Relaxed structures from a DFT study of the reaction O-SiMe3* + SiCl4 → O-SiCl3* + SiMe3Cl (inhibitor's displacement; following O-H* + SiMe3(NMe2) → O-SiMe3* + HNMe2; the grafted Si is bonded to one O of the surface) on α-cristobalite SiO2(101) with 4.9 single silanols per nm²

They can include metastable forms and reference structures, such as a clean host or a free molecule. Learned potentials proposed many of the starting structures, and made any amorphous part.

A slab (C3Cl4H24O64Si34), relaxed in r2SCAN+rVV10 with the first 40 atoms held:
129
Lattice="12.8567 0 0 -2.0524 12.6918 0 0 0 27.5" pbc="T T F"
H 7.08 2.814 6
H 3.353 5.987 6
H -0.375 9.16 6
H 8.755 12.333 6
H 1.73 0.184 6.474
H 10.859 3.357 6.474
H 7.132 6.53 6.474
H 3.405 9.703 6.474
O 5.86 1.102 7.332
O 2.133 4.275 7.332
O 11.262 7.448 7.332
O 7.535 10.621 7.332
Si 6.589 2.542 7.355
Si 2.862 5.715 7.355
Si -0.866 8.888 7.355
Si 8.264 12.061 7.355
Si 2.254 0.294 7.843
O 9.266 0.518 7.774
Si 11.383 3.467 7.843
O 5.539 3.691 7.774
Si 7.656 6.64 7.843
O 1.812 6.864 7.774
Si 3.929 9.813 7.843
O 10.942 10.037 7.774
O 0 2.816 7.898
O 9.129 5.989 7.898
O 5.402 9.162 7.898
O 1.675 12.335 7.898
Si 5.232 0.017 8.345
O 2.383 1.84 8.29
Si 1.505 3.19 8.345
O 11.512 5.013 8.29
Si 10.634 6.363 8.345
O 7.785 8.186 8.29
Si 6.907 9.536 8.345
O 4.058 11.358 8.29
O 7.806 2.577 8.414
O 4.078 5.75 8.414
O 0.351 8.923 8.414
O 9.48 12.096 8.414
Si 10.775 11.238 8.849
Si 9.107 1.72 8.851
O 10.408 2.676 8.864
Si 5.379 4.893 8.854
O 6.681 5.848 8.863
Si 1.65 8.064 8.854
O 2.952 9.02 8.864
O -0.774 12.188 8.866
O 5.255 0.629 9.841
O 1.529 3.824 9.828
O 10.671 7.015 9.817
O 6.925 10.179 9.823
O 8.928 1.147 10.349
O 10.53 10.664 10.338
O 5.196 4.333 10.359
O 1.457 7.485 10.351
O 0.124 2.122 11.247
O 9.217 5.329 11.2
Si 9.995 6.748 11.25
O 5.469 8.519 11.238
Si 4.611 0.395 11.302
Si 0.875 3.557 11.273
Si 6.262 9.933 11.269
O 1.744 11.688 11.292
O 3.614 1.625 11.633
O -0.163 4.747 11.62
O 8.96 7.937 11.589
O 5.254 11.139 11.626
Si 9.412 1.365 11.88
Si 5.68 4.547 11.891
Si 1.928 7.687 11.888
Si 11.048 10.826 11.86
O -0.341 10.18 12
O 10.883 0.749 12.121
O 7.152 3.937 12.134
O 3.405 7.085 12.129
O 9.537 2.934 12.245
O 5.792 6.112 12.276
O 2.032 9.247 12.283
O -1.671 12.381 12.282
O 5.769 0.402 12.431
Si 12.435 1.086 12.377
O 2.036 3.595 12.399
Si 8.702 4.307 12.354
O 11.152 6.76 12.381
Si 4.945 7.483 12.375
O 7.432 9.934 12.387
Si 1.174 10.616 12.366
Si -0.391 5.889 12.747
Si 8.737 9.052 12.742
O 8.354 0.606 12.829
Si 3.371 2.758 12.764
O 4.635 3.764 12.845
O 0.884 6.882 12.832
O 10.022 10.032 12.831
Si 5.062 12.26 12.787
O -0.199 1.767 13.844
O 8.938 5.015 13.807
O 5.14 8.186 13.836
O 1.291 11.27 13.826
H 9.847 4.982 14.14
H 0.702 1.728 14.193
O 3.026 2.075 14.201
O -0.757 5.193 14.175
H 6.04 8.176 14.188
O 8.395 8.325 14.158
O 4.916 11.563 14.241
H 8.712 7.423 14.28
H 4.866 10.602 14.263
H -0.386 4.324 14.36
H 3.595 1.361 14.505
H 1.495 8.391 15.144
H -1.162 9.859 15.155
Cl 8.594 11.874 15.225
H 3.023 9.234 15.388
Si 1.106 10.82 15.42
H -1.238 11.59 15.472
Cl 9.687 2.332 15.637
C 1.976 9.2 15.699
C -0.718 10.667 15.742
H 2.87 12.427 16.056
H 3.308 0.404 16.412
C 1.867 12.189 16.425
Si 10.544 0.726 16.518
H 1.953 8.928 16.758
H -0.931 10.467 16.795
Cl 12.404 1.217 17.166
H 1.966 11.895 17.472
Cl 9.43 0.182 18.118

A slab (C3Cl4H24O64Si34), relaxed in r2SCAN+rVV10 with the first 40 atoms held:
129
Lattice="12.8567 0 0 -2.0524 12.6918 0 0 0 27.5" pbc="T T F"
H 7.08 2.814 6
H 3.353 5.987 6
H -0.375 9.16 6
H 8.755 12.333 6
H 1.73 0.184 6.474
H 10.859 3.357 6.474
H 7.132 6.53 6.474
H 3.405 9.703 6.474
O 5.86 1.102 7.332
O 2.133 4.275 7.332
O 11.262 7.448 7.332
O 7.535 10.621 7.332
Si 6.589 2.542 7.355
Si 2.862 5.715 7.355
Si -0.866 8.888 7.355
Si 8.264 12.061 7.355
Si 2.254 0.294 7.843
O 9.266 0.518 7.774
Si 11.383 3.467 7.843
O 5.539 3.691 7.774
Si 7.656 6.64 7.843
O 1.812 6.864 7.774
Si 3.929 9.813 7.843
O 10.942 10.037 7.774
O 0 2.816 7.898
O 9.129 5.989 7.898
O 5.402 9.162 7.898
O 1.675 12.335 7.898
Si 5.232 0.017 8.345
O 2.383 1.84 8.29
Si 1.505 3.19 8.345
O 11.512 5.013 8.29
Si 10.634 6.363 8.345
O 7.785 8.186 8.29
Si 6.907 9.536 8.345
O 4.058 11.358 8.29
O 7.806 2.577 8.414
O 4.078 5.75 8.414
O 0.351 8.923 8.414
O 9.48 12.096 8.414
Si 9.109 1.721 8.85
Si 10.775 11.239 8.847
O 10.409 2.678 8.863
Si 5.378 4.891 8.854
O 6.679 5.848 8.863
Si 1.648 8.065 8.856
O 2.953 9.018 8.865
O -0.773 12.187 8.867
O 5.262 0.622 9.841
O 1.539 3.839 9.82
O 10.676 7.022 9.814
O 6.908 10.158 9.836
O 10.521 10.674 10.337
O 8.95 1.152 10.353
O 5.199 4.306 10.35
O 1.435 7.503 10.356
O 0.168 2.11 11.229
O 9.198 5.355 11.185
Si 9.997 6.761 11.245
Si 4.635 0.381 11.305
Si 0.894 3.558 11.264
O 5.478 8.542 11.34
Si 6.277 9.948 11.306
O 1.805 11.654 11.329
O 3.61 1.592 11.625
O -0.169 4.721 11.616
O 8.98 7.96 11.592
O 5.294 11.181 11.651
Si 11.069 10.832 11.848
Si 9.452 1.398 11.873
Si 5.684 4.527 11.882
Si 1.924 7.665 11.892
O -0.321 10.179 11.95
O 10.92 0.781 12.133
O 7.162 3.921 12.125
O 3.398 7.044 12.075
O 9.572 2.97 12.22
O 5.789 6.092 12.245
Si 8.704 4.324 12.339
O 2.02 9.212 12.347
O -1.643 12.382 12.286
O 5.799 0.428 12.427
Si 12.478 1.096 12.376
O 2.062 3.603 12.382
O 11.155 6.745 12.376
Si 4.923 7.449 12.408
O 7.471 9.961 12.401
Si 1.182 10.595 12.385
Si 3.379 2.736 12.746
Si -0.395 5.865 12.743
O 8.4 0.656 12.844
O 4.649 3.729 12.84
O 0.89 6.838 12.83
Si 8.769 9.067 12.755
O 10.057 10.049 12.841
Si 5.103 12.311 12.797
O -0.127 1.789 13.835
O 8.938 5.03 13.794
O 1.216 11.273 13.847
O 5.003 8.019 13.919
H 0.793 1.785 14.14
H 9.856 5.037 14.103
O 3.019 2.023 14.171
O -0.772 5.159 14.164
H 8.673 7.404 14.249
O 8.474 8.345 14.179
O 4.943 11.588 14.232
H 3.398 1.149 14.313
H -0.425 4.273 14.323
H 5.852 8.326 14.252
H 0.432 8.389 14.848
H -1.071 9.317 14.763
H 5.402 11.935 15
Cl 8.732 11.871 15.155
C -0.138 9.192 15.319
Si 0.839 10.773 15.399
H -1.072 12.332 15.526
Cl 9.799 2.336 15.573
H 3.059 9.787 15.823
C -0.195 12.13 16.147
H 2.405 0.374 16.279
H -0.398 8.862 16.328
C 2.438 10.542 16.312
H 3.012 11.472 16.332
Si 10.119 0.557 16.467
H -0.56 11.828 17.133
Cl 6.291 12.59 17.225
H 2.262 10.228 17.344
Cl 11.444 0.773 17.975

A slab (C3Cl4H24O64Si34), relaxed in r2SCAN+rVV10 with the first 40 atoms held:
129
Lattice="12.8567 0 0 -2.0524 12.6918 0 0 0 27.5" pbc="T T F"
H 7.08 2.814 6
H 3.353 5.987 6
H -0.375 9.16 6
H 8.755 12.333 6
H 1.73 0.184 6.474
H 10.859 3.357 6.474
H 7.132 6.53 6.474
H 3.405 9.703 6.474
O 5.86 1.102 7.332
O 2.133 4.275 7.332
O 11.262 7.448 7.332
O 7.535 10.621 7.332
Si 6.589 2.542 7.355
Si 2.862 5.715 7.355
Si -0.866 8.888 7.355
Si 8.264 12.061 7.355
Si 2.254 0.294 7.843
O 9.266 0.518 7.774
Si 11.383 3.467 7.843
O 5.539 3.691 7.774
Si 7.656 6.64 7.843
O 1.812 6.864 7.774
Si 3.929 9.813 7.843
O 10.942 10.037 7.774
O 0 2.816 7.898
O 9.129 5.989 7.898
O 5.402 9.162 7.898
O 1.675 12.335 7.898
Si 5.232 0.017 8.345
O 2.383 1.84 8.29
Si 1.505 3.19 8.345
O 11.512 5.013 8.29
Si 10.634 6.363 8.345
O 7.785 8.186 8.29
Si 6.907 9.536 8.345
O 4.058 11.358 8.29
O 7.806 2.577 8.414
O 4.078 5.75 8.414
O 0.351 8.923 8.414
O 9.48 12.096 8.414
Si 10.776 11.238 8.848
Si 9.107 1.72 8.851
O 10.409 2.676 8.864
Si 5.379 4.893 8.854
O 6.681 5.848 8.863
Si 1.649 8.064 8.853
O 2.952 9.02 8.865
O -0.774 12.188 8.866
O 5.252 0.625 9.842
O 1.533 3.825 9.827
O 10.668 7.01 9.82
O 6.929 10.178 9.824
O 1.454 7.479 10.347
O 10.531 10.668 10.337
O 8.924 1.155 10.352
O 5.196 4.332 10.359
O 0.135 2.113 11.241
O 9.235 5.312 11.211
O 5.477 8.51 11.233
Si 4.618 0.393 11.308
Si 0.881 3.552 11.272
Si 10.001 6.738 11.257
Si 6.268 9.924 11.269
O 1.755 11.684 11.314
O 3.619 1.619 11.643
O -0.161 4.738 11.62
O 8.96 7.92 11.602
O 5.256 11.128 11.623
Si 9.417 1.357 11.882
Si 5.686 4.542 11.89
Si 1.934 7.676 11.881
Si 11.053 10.822 11.859
O -0.335 10.176 11.991
O 10.891 0.74 12.104
O 7.158 3.927 12.124
O 3.412 7.073 12.112
O 9.539 2.919 12.276
O 5.801 6.106 12.278
O 2.038 9.235 12.28
O -1.665 12.375 12.293
O 5.784 0.405 12.428
Si 12.441 1.083 12.374
O 2.042 3.594 12.397
Si 8.706 4.296 12.365
O 11.162 6.755 12.384
Si 4.949 7.475 12.369
O 7.436 9.924 12.389
Si 1.179 10.602 12.373
Si -0.382 5.881 12.748
Si 8.743 9.044 12.75
O 8.37 0.583 12.832
Si 3.376 2.758 12.768
O 4.642 3.76 12.846
O 0.895 6.871 12.832
O 10.027 10.025 12.823
Si 5.068 12.249 12.786
O -0.204 1.778 13.835
O 8.925 5.01 13.817
O 5.128 8.179 13.831
O 1.287 11.228 13.847
H 0.687 1.714 14.205
O 3.027 2.085 14.21
H 9.824 4.959 14.17
O -0.738 5.183 14.177
H 6.024 8.174 14.193
O 8.411 8.321 14.169
H 4.828 10.586 14.244
O 4.914 11.545 14.235
H -0.363 4.312 14.347
H 8.707 7.41 14.277
H 3.596 1.378 14.528
H -0.949 9.306 14.979
H 1.98 8.451 15.125
Cl 8.434 11.956 15.105
H -1.423 10.988 15.199
Si 1.032 10.723 15.416
C -0.75 10.208 15.565
H 3.21 9.566 15.719
C 2.157 9.293 15.798
H 2.799 0.327 16.321
H 2.459 12.534 16.281
C 1.44 12.191 16.483
H -1.02 9.996 16.602
H 1.985 8.937 16.817
Si 8.861 12.367 17.03
Cl 12.711 0.608 17.166
H 1.387 11.933 17.544
Cl 9.49 0.887 17.799
Cl 8.934 10.648 18.095

A slab (C3Cl4H24O64Si34), relaxed in r2SCAN+rVV10 with the first 40 atoms held:
129
Lattice="12.8567 0 0 -2.0524 12.6918 0 0 0 27.5" pbc="T T F"
H 7.08 2.814 6
H 3.353 5.987 6
H -0.375 9.16 6
H 8.755 12.333 6
H 1.73 0.184 6.474
H 10.859 3.357 6.474
H 7.132 6.53 6.474
H 3.405 9.703 6.474
O 5.86 1.102 7.332
O 2.133 4.275 7.332
O 11.262 7.448 7.332
O 7.535 10.621 7.332
Si 6.589 2.542 7.355
Si 2.862 5.715 7.355
Si -0.866 8.888 7.355
Si 8.264 12.061 7.355
Si 2.254 0.294 7.843
O 9.266 0.518 7.774
Si 11.383 3.467 7.843
O 5.539 3.691 7.774
Si 7.656 6.64 7.843
O 1.812 6.864 7.774
Si 3.929 9.813 7.843
O 10.942 10.037 7.774
O 0 2.816 7.898
O 9.129 5.989 7.898
O 5.402 9.162 7.898
O 1.675 12.335 7.898
Si 5.232 0.017 8.345
O 2.383 1.84 8.29
Si 1.505 3.19 8.345
O 11.512 5.013 8.29
Si 10.634 6.363 8.345
O 7.785 8.186 8.29
Si 6.907 9.536 8.345
O 4.058 11.358 8.29
O 7.806 2.577 8.414
O 4.078 5.75 8.414
O 0.351 8.923 8.414
O 9.48 12.096 8.414
Si 10.775 11.237 8.849
Si 9.107 1.719 8.851
O 10.408 2.677 8.864
Si 5.379 4.893 8.853
O 6.681 5.848 8.863
Si 1.65 8.064 8.853
O 2.952 9.02 8.864
O -0.775 12.188 8.866
O 5.255 0.629 9.841
O 1.525 3.82 9.831
O 10.67 7.013 9.819
O 6.926 10.182 9.822
O 8.929 1.142 10.347
O 1.46 7.484 10.35
O 10.529 10.66 10.335
O 5.195 4.332 10.358
O 9.223 5.328 11.206
O 5.476 8.517 11.235
Si 4.611 0.397 11.302
O 0.12 2.126 11.263
Si 0.876 3.559 11.28
Si 9.997 6.748 11.253
Si 6.265 9.933 11.267
O 1.74 11.693 11.292
O 3.618 1.629 11.636
O -0.156 4.753 11.63
O 8.961 7.936 11.594
O 5.253 11.135 11.625
Si 9.415 1.359 11.877
Si 5.686 4.546 11.888
Si 1.936 7.691 11.884
Si 11.053 10.822 11.856
O -0.337 10.172 11.992
O 10.885 0.739 12.118
O 7.157 3.93 12.123
O 3.412 7.085 12.125
O 9.542 2.927 12.239
O 5.801 6.111 12.272
O 2.043 9.252 12.276
O -1.663 12.378 12.273
O 5.769 0.399 12.432
Si 12.435 1.078 12.383
O 2.039 3.594 12.404
Si 8.706 4.299 12.353
O 11.154 6.763 12.384
Si 4.953 7.481 12.372
O 7.435 9.937 12.385
Si 1.176 10.614 12.362
Si 8.74 9.056 12.742
O 8.355 0.602 12.825
Si 3.378 2.762 12.767
O 4.641 3.767 12.846
Si -0.384 5.9 12.751
O 0.891 6.891 12.832
O 10.028 10.032 12.83
Si 5.063 12.257 12.785
O 8.935 4.997 13.811
O 5.148 8.183 13.833
O 1.284 11.266 13.824
O -0.205 1.738 13.859
H 0.694 1.694 14.211
O 3.04 2.083 14.208
H 9.839 4.951 14.155
O -0.748 5.221 14.187
H 6.049 8.171 14.186
O 8.392 8.338 14.162
O 4.917 11.562 14.24
H 8.739 7.451 14.308
H 4.881 10.6 14.266
H -0.316 4.393 14.42
H 3.638 1.404 14.534
H 1.422 8.385 15.13
H -1.187 9.966 15.204
Cl 8.588 11.847 15.205
H 2.985 9.17 15.346
Si 1.127 10.825 15.422
Cl 9.6 2.283 15.617
H -1.184 11.688 15.574
C 1.944 9.173 15.678
C -0.692 10.739 15.798
H 2.962 12.369 16.003
H 3.437 0.4 16.414
C 1.965 12.165 16.404
Si 10.446 0.679 16.511
H 1.932 8.899 16.737
H -0.875 10.514 16.852
Cl 12.267 1.2 17.242
H 2.088 11.866 17.448
Cl 9.273 0.089 18.053

A slab (C3H24O64Si33), relaxed in r2SCAN+rVV10 with the first 40 atoms held:
124
Lattice="12.8567 0 0 -2.0524 12.6918 0 0 0 27.5" pbc="T T F"
H 7.08 2.814 6
H 3.353 5.987 6
H -0.375 9.16 6
H 8.755 12.333 6
H 1.73 0.184 6.474
H 10.859 3.357 6.474
H 7.132 6.53 6.474
H 3.405 9.703 6.474
O 5.86 1.102 7.332
O 2.133 4.275 7.332
O 11.262 7.448 7.332
O 7.535 10.621 7.332
Si 6.589 2.542 7.355
Si 2.862 5.715 7.355
Si -0.866 8.888 7.355
Si 8.264 12.061 7.355
Si 2.254 0.294 7.843
O 9.266 0.518 7.774
Si 11.383 3.467 7.843
O 5.539 3.691 7.774
Si 7.656 6.64 7.843
O 1.812 6.864 7.774
Si 3.929 9.813 7.843
O 10.942 10.037 7.774
O 0 2.816 7.898
O 9.129 5.989 7.898
O 5.402 9.162 7.898
O 1.675 12.335 7.898
Si 5.232 0.017 8.345
O 2.383 1.84 8.29
Si 1.505 3.19 8.345
O 11.512 5.013 8.29
Si 10.634 6.363 8.345
O 7.785 8.186 8.29
Si 6.907 9.536 8.345
O 4.058 11.358 8.29
O 7.806 2.577 8.414
O 4.078 5.75 8.414
O 0.351 8.923 8.414
O 9.48 12.096 8.414
Si 9.109 1.72 8.849
Si 1.647 8.065 8.85
Si 10.777 11.239 8.844
O 10.408 2.678 8.863
Si 5.377 4.893 8.854
O 6.68 5.847 8.864
O 2.953 9.017 8.866
O -0.773 12.19 8.865
O 5.264 0.619 9.847
O 1.546 3.844 9.817
O 10.647 7.011 9.823
O 6.932 10.154 9.836
O 8.951 1.135 10.346
O 1.418 7.487 10.341
O 10.546 10.661 10.33
O 5.186 4.322 10.354
O 0.152 2.132 11.217
Si 4.639 0.365 11.311
Si 0.899 3.567 11.261
O 9.226 5.352 11.263
Si 10.009 6.768 11.283
O 5.479 8.518 11.296
Si 6.298 9.916 11.297
O 1.801 11.644 11.307
O -0.143 4.744 11.62
O 5.296 11.139 11.637
O 3.626 1.575 11.66
O 8.999 7.969 11.654
Si 11.101 10.842 11.836
Si 9.47 1.367 11.863
Si 5.696 4.511 11.882
Si 1.944 7.647 11.861
O 3.417 7.01 12.003
O -0.301 10.16 11.961
O 10.938 0.742 12.11
O 7.167 3.885 12.079
O 9.577 2.933 12.224
O -1.584 12.403 12.226
O 5.805 6.072 12.286
O 2.075 9.199 12.297
O 5.801 0.373 12.442
Si 12.493 1.089 12.351
O 2.069 3.59 12.376
Si 8.703 4.285 12.369
O 11.197 6.769 12.38
Si 4.935 7.426 12.368
O 7.461 9.924 12.417
Si 1.21 10.569 12.364
O 8.425 0.6 12.829
Si 3.384 2.735 12.763
O 4.664 3.716 12.845
Si -0.365 5.88 12.755
O 0.925 6.855 12.84
Si 8.808 9.103 12.801
O 10.065 10.117 12.836
Si 5.119 12.274 12.777
O -0.133 1.76 13.82
O 1.298 11.209 13.838
O 8.835 4.912 13.858
O 5.117 7.992 13.88
H 0.784 1.761 14.133
H 4.759 8.859 14.094
O 2.997 2.074 14.203
H 9.725 5.077 14.192
O -0.717 5.18 14.18
O 4.968 11.574 14.243
H -0.385 4.29 14.332
O 8.702 8.477 14.287
H 8.021 7.818 14.445
H 3.512 1.321 14.508
H 5.751 11.612 14.797
H -0.539 8.88 14.939
H 2.518 8.644 15.172
H -1.359 10.416 15.208
Si 1.107 10.669 15.403
C -0.526 9.793 15.542
H 3.468 10.053 15.689
C 2.518 9.528 15.815
H 2.409 0.192 16.246
H 4.175 0.029 16.338
C 1.173 12.194 16.468
H -0.725 9.503 16.576
H 2.457 9.18 16.849
H 1.097 11.934 17.526

A slab (Cl3H15O64Si33), relaxed in r2SCAN+rVV10 with the first 40 atoms held:
115
Lattice="12.8567 0 0 -2.0524 12.6918 0 0 0 27.5" pbc="T T F"
H 7.08 2.814 6
H 3.353 5.987 6
H -0.375 9.16 6
H 8.755 12.333 6
H 1.73 0.184 6.474
H 10.859 3.357 6.474
H 7.132 6.53 6.474
H 3.405 9.703 6.474
O 5.86 1.102 7.332
O 2.133 4.275 7.332
O 11.262 7.448 7.332
O 7.535 10.621 7.332
Si 6.589 2.542 7.355
Si 2.862 5.715 7.355
Si -0.866 8.888 7.355
Si 8.264 12.061 7.355
Si 2.254 0.294 7.843
O 9.266 0.518 7.774
Si 11.383 3.467 7.843
O 5.539 3.691 7.774
Si 7.656 6.64 7.843
O 1.812 6.864 7.774
Si 3.929 9.813 7.843
O 10.942 10.037 7.774
O 0 2.816 7.898
O 9.129 5.989 7.898
O 5.402 9.162 7.898
O 1.675 12.335 7.898
Si 5.232 0.017 8.345
O 2.383 1.84 8.29
Si 1.505 3.19 8.345
O 11.512 5.013 8.29
Si 10.634 6.363 8.345
O 7.785 8.186 8.29
Si 6.907 9.536 8.345
O 4.058 11.358 8.29
O 7.806 2.577 8.414
O 4.078 5.75 8.414
O 0.351 8.923 8.414
O 9.48 12.096 8.414
Si 10.775 11.238 8.849
Si 9.107 1.719 8.854
O 10.408 2.676 8.863
Si 5.379 4.893 8.853
O 6.68 5.848 8.863
Si 1.65 8.064 8.852
O 2.95 9.022 8.865
O -0.773 12.187 8.866
O 5.246 0.638 9.839
O 1.527 3.828 9.824
O 10.666 7.01 9.82
O 6.929 10.182 9.821
O 1.462 7.476 10.346
O 10.534 10.664 10.338
O 8.93 1.148 10.353
O 5.196 4.327 10.356
O 0.115 2.135 11.248
O 9.224 5.328 11.22
O 5.469 8.519 11.225
Si 4.612 0.414 11.304
Si 0.87 3.568 11.27
Si 9.997 6.75 11.259
Si 6.261 9.932 11.263
O 1.735 11.706 11.286
O -0.161 4.763 11.611
O 8.968 7.944 11.599
O 5.248 11.137 11.609
O 3.614 1.634 11.657
Si 9.413 1.355 11.887
Si 5.687 4.547 11.886
Si 1.938 7.676 11.881
Si 11.039 10.839 11.863
O -0.347 10.187 12.009
O 10.886 0.742 12.125
O 7.156 3.93 12.125
O 3.415 7.085 12.128
O 9.535 2.921 12.263
O 5.806 6.113 12.258
O 2.039 9.248 12.251
Si 1.175 10.602 12.317
O -1.66 12.394 12.27
O 5.771 0.399 12.427
Si 12.436 1.096 12.381
O 2.036 3.611 12.388
Si 8.704 4.299 12.368
O 11.159 6.77 12.386
Si 4.958 7.482 12.368
O 7.426 9.935 12.385
Si -0.386 5.897 12.748
Si 8.736 9.063 12.749
O 8.357 0.586 12.832
Si 3.368 2.781 12.777
O 4.639 3.777 12.847
O 0.892 6.888 12.831
O 10.014 10.054 12.836
Si 5.059 12.246 12.784
O -0.196 1.773 13.845
O 8.927 5 13.824
O 5.158 8.18 13.827
O 1.318 11.25 13.805
H 0.701 1.723 14.202
O 2.993 2.139 14.221
H 9.825 4.943 14.179
O -0.742 5.192 14.172
H 6.06 8.176 14.177
O 8.39 8.341 14.165
O 4.883 11.535 14.224
H 8.738 7.454 14.309
H 4.849 10.572 14.257
H -0.341 4.338 14.361
H 3.608 1.552 14.673
Si 1.271 10.895 15.367
Cl 2.382 9.256 15.768
Cl -0.65 10.579 15.921
Cl 2.02 12.486 16.387

A slab (Cl3H15O64Si33), relaxed in r2SCAN+rVV10 with the first 40 atoms held:
115
Lattice="12.8567 0 0 -2.0524 12.6918 0 0 0 27.5" pbc="T T F"
H 7.08 2.814 6
H 3.353 5.987 6
H -0.375 9.16 6
H 8.755 12.333 6
H 1.73 0.184 6.474
H 10.859 3.357 6.474
H 7.132 6.53 6.474
H 3.405 9.703 6.474
O 5.86 1.102 7.332
O 2.133 4.275 7.332
O 11.262 7.448 7.332
O 7.535 10.621 7.332
Si 6.589 2.542 7.355
Si 2.862 5.715 7.355
Si -0.866 8.888 7.355
Si 8.264 12.061 7.355
Si 2.254 0.294 7.843
O 9.266 0.518 7.774
Si 11.383 3.467 7.843
O 5.539 3.691 7.774
Si 7.656 6.64 7.843
O 1.812 6.864 7.774
Si 3.929 9.813 7.843
O 10.942 10.037 7.774
O 0 2.816 7.898
O 9.129 5.989 7.898
O 5.402 9.162 7.898
O 1.675 12.335 7.898
Si 5.232 0.017 8.345
O 2.383 1.84 8.29
Si 1.505 3.19 8.345
O 11.512 5.013 8.29
Si 10.634 6.363 8.345
O 7.785 8.186 8.29
Si 6.907 9.536 8.345
O 4.058 11.358 8.29
O 7.806 2.577 8.414
O 4.078 5.75 8.414
O 0.351 8.923 8.414
O 9.48 12.096 8.414
Si 1.648 8.063 8.849
Si 10.777 11.239 8.846
Si 9.107 1.719 8.852
O 10.408 2.676 8.863
Si 5.377 4.893 8.855
O 6.68 5.847 8.864
O 2.951 9.02 8.866
O -0.772 12.189 8.865
O 5.258 0.64 9.839
O 1.54 3.838 9.819
O 10.644 7.006 9.825
O 6.941 10.164 9.828
O 8.938 1.134 10.349
O 1.434 7.48 10.34
O 10.555 10.666 10.337
O 5.183 4.328 10.356
O 0.13 2.136 11.223
Si 4.638 0.393 11.306
Si 0.886 3.567 11.262
O 9.238 5.345 11.282
Si 10.012 6.767 11.291
O 5.492 8.51 11.272
Si 6.304 9.911 11.282
O 1.801 11.665 11.284
O -0.146 4.752 11.617
O 5.282 11.122 11.611
O 3.619 1.586 11.679
O 9 7.968 11.656
Si 9.449 1.355 11.872
Si 5.697 4.519 11.883
Si 1.957 7.64 11.862
Si 11.088 10.853 11.85
O 3.433 7.023 12.026
O -0.302 10.186 11.988
O 10.919 0.73 12.105
O 7.165 3.882 12.073
O 9.561 2.918 12.239
O -1.599 12.412 12.243
O 5.814 6.076 12.292
O 2.08 9.208 12.266
Si 1.223 10.567 12.31
O 5.809 0.388 12.424
Si 12.468 1.095 12.358
O 2.056 3.589 12.377
Si 8.698 4.278 12.381
O 11.206 6.779 12.381
Si 4.958 7.44 12.371
O 7.464 9.929 12.401
O 8.402 0.58 12.836
Si 3.378 2.756 12.779
O 4.663 3.73 12.847
Si -0.361 5.886 12.758
O 0.933 6.858 12.837
Si 8.8 9.102 12.804
O 10.069 10.104 12.843
Si 5.106 12.245 12.756
O -0.175 1.775 13.824
O 1.363 11.222 13.798
O 8.811 4.892 13.875
O 5.169 8.036 13.866
H 4.93 8.952 14.05
O 4.941 11.412 14.147
H 0.722 1.735 14.182
O 2.993 2.13 14.23
H 9.69 5.096 14.215
O -0.705 5.183 14.181
H -0.392 4.283 14.321
O 8.669 8.474 14.284
H 7.894 7.935 14.468
H 3.625 1.574 14.697
H 5.019 11.872 14.985
Si 1.391 10.946 15.371
Cl 2.384 9.241 15.805
Cl -0.492 10.865 16.09
Cl 2.366 12.517 16.252
